Relaxed structures from a DFT study of cleavage through a sheet of Sn on Si sites in the (111) plane of Si (Fd-3m); 1.95 Sn per nm² or 1 per 4 primitive cells of the plane, neutral cell, cut between atomic planes 2.36 Å apart

They can include metastable forms, forms that only their symmetry keeps from distorting, and reference structures, such as a clean host or a free molecule. Many lattices were held, and may come from another functional. Learned potentials proposed many of the starting structures, and made any amorphous part.

A slab (47 Si and 1 Sn atoms), relaxed in r2SCAN with the first 16 atoms held:
48
Lattice="7.6933 0 0 3.8467 6.6626 0 0 0 29" pbc="T T F"
Si 3.844 0 12.532
Si 7.691 0 12.532
Si 5.768 3.331 12.532
Si 9.614 3.331 12.532
Si 1.921 1.11 13.317
Si 5.768 1.11 13.317
Si 3.844 4.442 13.317
Si 7.691 4.442 13.317
Si 1.921 1.11 15.672
Si 5.768 1.11 15.672
Si 3.844 4.442 15.672
Si 7.691 4.442 15.672
Si 3.844 2.221 16.458
Si 7.691 2.221 16.458
Si 5.768 5.552 16.458
Si 9.614 5.552 16.458
Si 3.845 1.141 5.846
Si 7.69 1.141 5.846
Si 1.921 0.02 6.341
Si 5.768 0.018 6.34
Si 5.768 4.502 7.117
Si 9.614 4.501 7.116
Si 3.844 3.111 7.167
Si 7.691 3.111 7.167
Si 5.768 5.48 9.336
Si 9.614 5.481 9.334
Si 3.844 2.282 9.403
Si 7.691 2.282 9.403
Si 3.844 6.651 10.077
Si 7.691 6.651 10.077
Si 1.921 3.317 10.249
Si 5.768 3.316 10.249
Si 3.837 2.218 18.807
Si 7.698 2.218 18.807
Si 5.768 5.563 18.807
Si 9.614 5.555 18.847
Si 5.768 3.334 19.546
Si 0.005 0.006 19.611
Si 3.837 0.006 19.611
Si 1.921 3.325 19.609
Si 5.768 3.333 21.948
Si 0.108 0.065 21.992
Si 3.734 0.065 21.992
Si 1.921 3.206 21.99
Si 5.768 1.06 22.282
Si 3.799 4.469 22.28
Si 7.736 4.469 22.28
Sn 1.921 1.113 23.59

A slab (47 Si and 1 Sn atoms), relaxed in r2SCAN with the first 16 atoms held:
48
Lattice="7.6933 0 0 3.8467 6.6626 0 0 0 29" pbc="T T F"
Si 0 0 12.532
Si 3.846 0 12.532
Si 1.923 3.331 12.532
Si 5.77 3.331 12.532
Si 1.923 1.11 13.317
Si 5.77 1.11 13.317
Si 3.846 4.442 13.317
Si 7.693 4.442 13.317
Si 1.923 1.11 15.672
Si 5.77 1.11 15.672
Si 3.846 4.442 15.672
Si 7.693 4.442 15.672
Si 3.846 2.221 16.458
Si 7.693 2.221 16.458
Si 5.77 5.552 16.458
Si 9.616 5.552 16.458
Si 3.847 1.139 5.85
Si 7.693 1.139 5.85
Si 1.923 0.015 6.337
Si 5.77 0.014 6.336
Si 5.77 4.5 7.117
Si 9.616 4.5 7.118
Si 3.847 3.11 7.167
Si 7.693 3.11 7.167
Si 5.77 5.48 9.335
Si 9.616 5.479 9.336
Si 3.847 2.282 9.403
Si 7.693 2.282 9.403
Si 3.847 6.651 10.076
Si 7.693 6.651 10.076
Si 1.923 3.315 10.25
Si 5.77 3.316 10.25
Si 5.77 5.559 18.742
Si 9.616 5.588 18.743
Si 3.844 2.234 18.907
Si 7.695 2.234 18.907
Si 9.616 3.414 19.626
Si 3.859 6.609 19.592
Si 7.68 6.609 19.592
Si 5.77 3.394 19.666
Si 9.616 4.44 21.808
Si 3.854 5.775 21.825
Si 7.686 5.775 21.825
Si 5.77 4.338 21.904
Si 5.77 2.13 22.688
Sn 1.923 2.141 22.814
Si 3.997 0.888 23.382
Si 7.542 0.888 23.382

A slab (47 Si and 1 Sn atoms), relaxed in r2SCAN with the first 16 atoms held:
48
Lattice="7.6933 0 0 3.8467 6.6626 0 0 0 29" pbc="T T F"
Si 0 0 12.532
Si 3.847 0 12.532
Si 1.923 3.331 12.532
Si 5.77 3.331 12.532
Si 1.923 1.11 13.317
Si 5.77 1.11 13.317
Si 3.847 4.442 13.317
Si 7.693 4.442 13.317
Si 1.923 1.11 15.672
Si 5.77 1.11 15.672
Si 3.847 4.442 15.672
Si 7.693 4.442 15.672
Si 3.847 2.221 16.458
Si 7.693 2.221 16.458
Si 5.77 5.552 16.458
Si 9.617 5.552 16.458
Si 1.924 0.046 5.836
Si 5.77 0.045 5.835
Si 3.847 1.155 6.392
Si 7.694 1.155 6.392
Si 3.847 3.347 7.146
Si 7.694 3.347 7.146
Si 5.77 4.737 7.152
Si 9.617 4.737 7.152
Si 3.848 2.317 9.359
Si 7.694 2.317 9.358
Si 5.771 5.503 9.387
Si 9.617 5.502 9.387
Si 3.847 0.02 10.087
Si 7.693 0.019 10.086
Si 1.924 3.333 10.244
Si 5.772 3.334 10.243
Si 3.808 2.199 18.815
Si 7.697 2.218 18.777
Si 5.769 5.556 18.777
Si 9.678 5.587 18.91
Si 5.762 3.326 19.518
Si 9.585 3.334 19.6
Si 7.68 6.634 19.599
Si 0.106 0.061 19.705
Si 5.36 3.093 21.844
Si 9.206 2.874 21.903
Si 7.093 6.536 21.901
Si 0.917 0.529 21.952
Si 7.313 4.222 22.218
Si 4.845 1.194 23.082
Si 3.457 3.598 23.081
Sn 10.977 6.337 24.091

A slab (47 Si and 1 Sn atoms, net moment 1.9 μB), relaxed in r2SCAN with the first 16 atoms held:
48
Lattice="7.6933 0 0 3.8467 6.6626 0 0 0 29" pbc="T T F"
Si 3.844 0 12.532
Si 7.691 0 12.532
Si 5.768 3.331 12.532
Si 9.614 3.331 12.532
Si 1.921 1.11 13.317
Si 5.768 1.11 13.317
Si 3.844 4.442 13.317
Si 7.691 4.442 13.317
Si 1.921 1.11 15.672
Si 5.768 1.11 15.672
Si 3.844 4.442 15.672
Si 7.691 4.442 15.672
Si 3.844 2.221 16.458
Si 7.691 2.221 16.458
Si 5.768 5.552 16.458
Si 9.614 5.552 16.458
Si 3.844 1.149 5.848
Si 7.691 1.149 5.848
Si 1.921 0.026 6.338
Si 5.768 0.027 6.338
Si 5.768 4.51 7.121
Si 9.614 4.51 7.12
Si 3.844 3.119 7.169
Si 7.691 3.119 7.169
Si 5.768 5.482 9.338
Si 9.614 5.483 9.338
Si 3.844 2.285 9.402
Si 7.691 2.285 9.402
Si 3.844 6.654 10.077
Si 7.691 6.654 10.077
Si 1.921 3.319 10.25
Si 5.768 3.318 10.25
Si 3.836 2.217 18.806
Si 7.699 2.217 18.806
Si 5.768 5.564 18.806
Si 9.614 5.553 18.845
Si 5.768 3.333 19.538
Si 0.006 0.006 19.61
Si 3.836 0.006 19.61
Si 1.921 3.323 19.609
Si 5.768 3.333 21.931
Si 0.101 0.06 21.991
Si 3.742 0.06 21.991
Si 1.921 3.214 21.99
Si 5.768 1.064 22.359
Si 3.803 4.467 22.361
Si 7.733 4.467 22.361
Sn 1.921 1.112 23.572

A slab (47 Si and 1 Sn atoms), relaxed in r2SCAN with the first 16 atoms held:
48
Lattice="7.6933 0 0 3.8467 6.6626 0 0 0 29" pbc="T T F"
Si 3.845 0 12.532
Si 7.691 0 12.532
Si 5.768 3.331 12.532
Si 9.615 3.331 12.532
Si 1.921 1.11 13.317
Si 5.768 1.11 13.317
Si 3.845 4.442 13.317
Si 7.691 4.442 13.317
Si 1.921 1.11 15.672
Si 5.768 1.11 15.672
Si 3.845 4.442 15.672
Si 7.691 4.442 15.672
Si 3.845 2.221 16.458
Si 7.691 2.221 16.458
Si 5.768 5.552 16.458
Si 9.615 5.552 16.458
Si 3.845 1.14 5.851
Si 7.691 1.14 5.852
Si 1.921 0.014 6.334
Si 5.768 0.014 6.334
Si 5.768 4.501 7.119
Si 9.615 4.501 7.119
Si 3.845 3.111 7.168
Si 7.691 3.112 7.168
Si 5.768 5.479 9.337
Si 9.615 5.479 9.337
Si 3.845 2.282 9.402
Si 7.691 2.281 9.402
Si 3.845 6.651 10.077
Si 7.691 6.651 10.077
Si 1.921 3.315 10.25
Si 5.768 3.315 10.25
Si 5.756 5.567 18.743
Si 9.627 5.567 18.743
Si 3.845 2.217 18.911
Si 7.691 2.235 18.901
Si 5.766 3.396 19.639
Si 9.617 3.396 19.639
Si 3.845 6.618 19.612
Si 7.691 6.583 19.587
Si 5.74 4.361 21.849
Si 9.642 4.361 21.849
Si 7.691 5.699 21.81
Si 3.845 5.777 21.846
Si 1.894 2.235 22.733
Si 5.795 2.235 22.733
Si 3.845 1.142 22.836
Sn 7.691 0.885 23.848

A periodic cell of the crystal with a sheet of the guest (SnSi47), relaxed in r2SCAN with its height free:
{"group": "P3m1", "cell": {"a": 7.693, "c": 18.953}, "sites": [["Si", "1a", 0, 0, 0.4382], ["Si", "1a", 0, 0, 0.5628], ["Si", "1a", 0, 0, 0.928], ["Si", "1b", "1/3", "2/3", 0.2756], ["Si", "1b", "1/3", "2/3", 0.3988], ["Si", "1b", "1/3", "2/3", 0.7709], ["Si", "1b", "1/3", "2/3", 0.8957], ["Si", "1c", "2/3", "1/3", 0.1053], ["Si", "1c", "2/3", "1/3", 0.23], ["Si", "1c", "2/3", "1/3", 0.6033], ["Si", "1c", "2/3", "1/3", 0.7267], ["Si", "3d", 0.0003, 0.5002, 0.0631], ["Si", "3d", 0.0006, 0.5003, 0.9379], ["Si", "3d", 0.1667, 0.3334, 0.6045], ["Si", "3d", 0.1667, 0.3334, 0.7291], ["Si", "3d", 0.1684, 0.3368, 0.2319], ["Si", "3d", 0.1757, 0.3514, 0.1082], ["Si", "3d", 0.3334, 0.1667, 0.3965], ["Si", "3d", 0.3336, 0.1668, 0.2719], ["Si", "3d", 0.3361, 0.168, 0.7695], ["Si", "3d", 0.3373, 0.1687, 0.8937], ["Si", "3d", 0.5, 0, 0.5628], ["Si", "3d", 0.5003, 0.0006, 0.4386], ["Sn", "1a", 0, 0, 0.0618]]}
